Relaxed structures: GaAs0.5Sb0.5/In0.5Al0.125Ga0.375As on InP(001)

Each layer is strained to the substrate's lattice, and an alloy is one quasirandom cell.

A superlattice of the two layers (Al3As38Ga31In14Sb10), relaxed in r2SCAN:
96
Lattice="8.3226 0 0 0 8.3226 0 0 0 35.1682" pbc="T T T"
Ga 8.296 0.01 0.83
Ga 8.225 4.154 0.804
Ga 4.265 4.182 0.853
Ga 4.184 8.306 0.894
As 2.055 8.318 2.222
As 6.264 0.009 2.255
As 6.265 4.149 2.277
Sb 2.064 4.174 2.283
Ga 6.315 6.249 3.603
Ga 2.074 1.967 3.717
Ga 6.253 2.068 3.656
Ga 1.985 6.368 3.705
As 4.187 2.032 5.064
As 8.302 2.046 5.066
Sb 4.182 6.272 5.133
As 8.281 6.283 5.084
Ga 8.319 4.158 6.39
Ga 8.232 0.012 6.499
Ga 4.16 4.026 6.501
Ga 4.27 0.119 6.611
Sb 2.055 0.04 8.031
As 6.287 0.051 8.008
Sb 2.042 4.119 8.023
Sb 6.276 4.132 8.017
Ga 6.248 6.367 9.421
Ga 6.349 1.975 9.535
Ga 2.083 6.242 9.538
Ga 1.959 2.077 9.656
Sb 4.192 2.05 11.048
As 8.275 2.034 11.065
Sb 4.203 6.285 11.054
Sb 8.288 6.278 11.055
Ga 8.208 4.049 12.459
Ga 8.319 0.104 12.603
Ga 4.293 4.161 12.564
Ga 4.16 0.016 12.682
Sb 2.055 4.134 13.94
As 6.259 0.04 14.011
As 2.061 0.059 14.027
As 6.287 4.13 13.986
Ga 6.333 6.244 15.311
Ga 6.239 2.088 15.43
Ga 1.977 6.328 15.373
Ga 2.1 2.032 15.523
As 8.296 2.062 16.808
Sb 4.172 6.18 16.8
As 8.3 6.263 16.768
As 4.203 2.147 16.881
Al 4.182 4.086 18.392
In 8.303 4.173 18.351
In 8.273 8.309 18.395
In 4.206 0.056 18.461
As 2.18 4.139 19.792
As 2.06 0.014 19.93
As 6.143 4.229 19.88
As 6.258 8.237 20.06
In 2.119 6.196 21.412
Ga 6.201 6.183 21.406
In 2.101 2.121 21.454
In 6.224 2.126 21.465
As 8.216 6.124 22.825
As 4.269 6.235 22.94
As 0.004 2.189 22.992
As 4.161 2.078 23.07
Ga 4.192 4.194 24.354
Ga 8.283 4.207 24.357
Al 4.196 8.285 24.36
In 8.284 8.272 24.358
As 2.081 4.263 25.658
As 6.234 4.166 25.768
As 2.189 8.21 25.761
As 6.13 8.321 25.87
In 2.118 2.111 27.178
Ga 6.206 2.114 27.188
Ga 2.121 6.199 27.159
Ga 6.209 6.21 27.178
As 0.007 6.23 28.459
As 8.217 2.083 28.577
As 4.161 6.12 28.581
As 4.271 2.195 28.704
Al 4.2 4.202 30.13
In 8.281 4.2 30.106
In 4.187 8.276 30.083
In 8.29 8.277 30.083
As 2.176 4.17 31.517
As 6.145 4.287 31.649
As 2.078 8.319 31.605
As 6.237 8.197 31.69
In 2.112 2.109 33.126
In 6.211 2.079 33.091
In 2.094 6.219 33.148
Ga 6.229 6.245 33.163
As 8.304 2.083 34.641
As 8.223 6.237 34.617
As 4.18 2.074 34.727
As 4.261 6.251 34.651
